Relaxed surfaces of MoSi2 (I4/mmm)

Miller indices refer to the conventional cell with roughly a = 3.2 Å, c = 7.9 Å. A slab's termination, or an adsorbate's site, needn't be the most stable one. Unless it was free, the lattice is the bulk crystal's, which may come from another functional.

A (001) slab (3 Mo and 6 Si atoms), relaxed in r2SCAN:
9
Lattice="3.2017 0 0 0 3.2017 0 0 0 24.9738" pbc="T T F"
Si 0 0 7.394
Mo 1.601 1.601 8.603
Si 0 0 9.884
Si 1.601 1.601 11.186
Mo 0 0 12.487
Si 1.601 1.601 13.788
Si 0 0 15.09
Mo 1.601 1.601 16.371
Si 0 0 17.58

A (001) slab with N added as an adsorbate (12 Mo, 1 N and 24 Si atoms), relaxed in r2SCAN with the first 20 atoms held:
37
Lattice="6.4034 0 0 0 6.4034 0 0 0 24.9738" pbc="T T F"
Si 0 0 6.144
Si 3.202 0 6.144
Si 0 3.202 6.144
Si 3.202 3.202 6.144
Mo 1.601 1.601 7.353
Mo 4.803 1.601 7.353
Mo 1.601 4.803 7.353
Mo 4.803 4.803 7.353
Si 0 0 8.634
Si 3.202 0 8.634
Si 0 3.202 8.634
Si 3.202 3.202 8.634
Si 1.601 1.601 9.936
Si 4.803 1.601 9.936
Si 1.601 4.803 9.936
Si 4.803 4.803 9.936
Mo 0 0 11.237
Mo 3.202 0 11.237
Mo 0 3.202 11.237
Mo 3.202 3.202 11.237
Si 1.601 1.602 12.521
Si 4.803 1.606 12.533
Si 1.601 4.802 12.521
Si 4.803 4.798 12.533
Si 3.231 0 13.834
Si 6.374 0 13.834
Si 0.014 3.202 13.851
Si 3.187 3.202 13.851
Mo 1.601 1.581 15.068
Mo 1.601 4.822 15.068
Mo 4.803 1.582 15.199
Mo 4.803 4.821 15.199
Si 3.305 0 16.446
Si 6.3 0 16.446
Si 3.203 3.202 16.386
Si 6.402 3.202 16.386
N 1.601 0 16.696

A (001) slab with O added as an adsorbate (12 Mo, 1 O and 24 Si atoms), relaxed in r2SCAN with the first 20 atoms held:
37
Lattice="6.4034 0 0 0 6.4034 0 0 0 24.9738" pbc="T T F"
Si 0 0 6.144
Si 3.202 0 6.144
Si 0 3.202 6.144
Si 3.202 3.202 6.144
Mo 1.601 1.601 7.353
Mo 4.803 1.601 7.353
Mo 1.601 4.803 7.353
Mo 4.803 4.803 7.353
Si 0 0 8.634
Si 3.202 0 8.634
Si 0 3.202 8.634
Si 3.202 3.202 8.634
Si 1.601 1.601 9.936
Si 4.803 1.601 9.936
Si 1.601 4.803 9.936
Si 4.803 4.803 9.936
Mo 0 0 11.237
Mo 3.202 0 11.237
Mo 0 3.202 11.237
Mo 3.202 3.202 11.237
Si 1.609 1.601 12.515
Si 4.795 1.601 12.515
Si 1.592 4.803 12.537
Si 4.811 4.803 12.537
Si 0 3.206 13.838
Si 0 6.4 13.838
Si 3.202 3.255 13.86
Si 3.202 6.35 13.86
Mo 1.628 1.601 15.027
Mo 4.775 1.601 15.027
Mo 1.545 4.803 15.227
Mo 4.858 4.803 15.227
Si 0 0.241 16.398
Si 0 2.961 16.398
Si 3.202 3.21 16.373
Si 3.202 6.395 16.373
O 0 1.601 17.497

A (001) slab with O added as an adsorbate (12 Mo, 1 O and 24 Si atoms), relaxed in r2SCAN with the first 20 atoms held:
37
Lattice="6.4034 0 0 0 6.4034 0 0 0 24.9738" pbc="T T F"
Si 0 0 6.144
Si 3.202 0 6.144
Si 0 3.202 6.144
Si 3.202 3.202 6.144
Mo 1.601 1.601 7.353
Mo 4.803 1.601 7.353
Mo 1.601 4.803 7.353
Mo 4.803 4.803 7.353
Si 0 0 8.634
Si 3.202 0 8.634
Si 0 3.202 8.634
Si 3.202 3.202 8.634
Si 1.601 1.601 9.936
Si 4.803 1.601 9.936
Si 1.601 4.803 9.936
Si 4.803 4.803 9.936
Mo 0 0 11.237
Mo 3.202 0 11.237
Mo 0 3.202 11.237
Mo 3.202 3.202 11.237
Si 1.601 1.602 12.532
Si 4.801 1.602 12.532
Si 1.601 4.803 12.532
Si 4.801 4.803 12.532
Si 3.201 0.001 13.824
Si 6.403 0.001 13.847
Si -0.001 3.202 13.824
Si 3.202 3.202 13.877
Mo 1.595 1.598 15.117
Mo 4.806 1.598 15.117
Mo 1.595 4.808 15.116
Mo 4.806 4.808 15.117
Si 3.2 0.001 16.275
Si 6.402 3.203 16.275
Si 3.201 3.202 16.431
Si 6.402 0.002 16.466
O 6.395 0.009 18.01
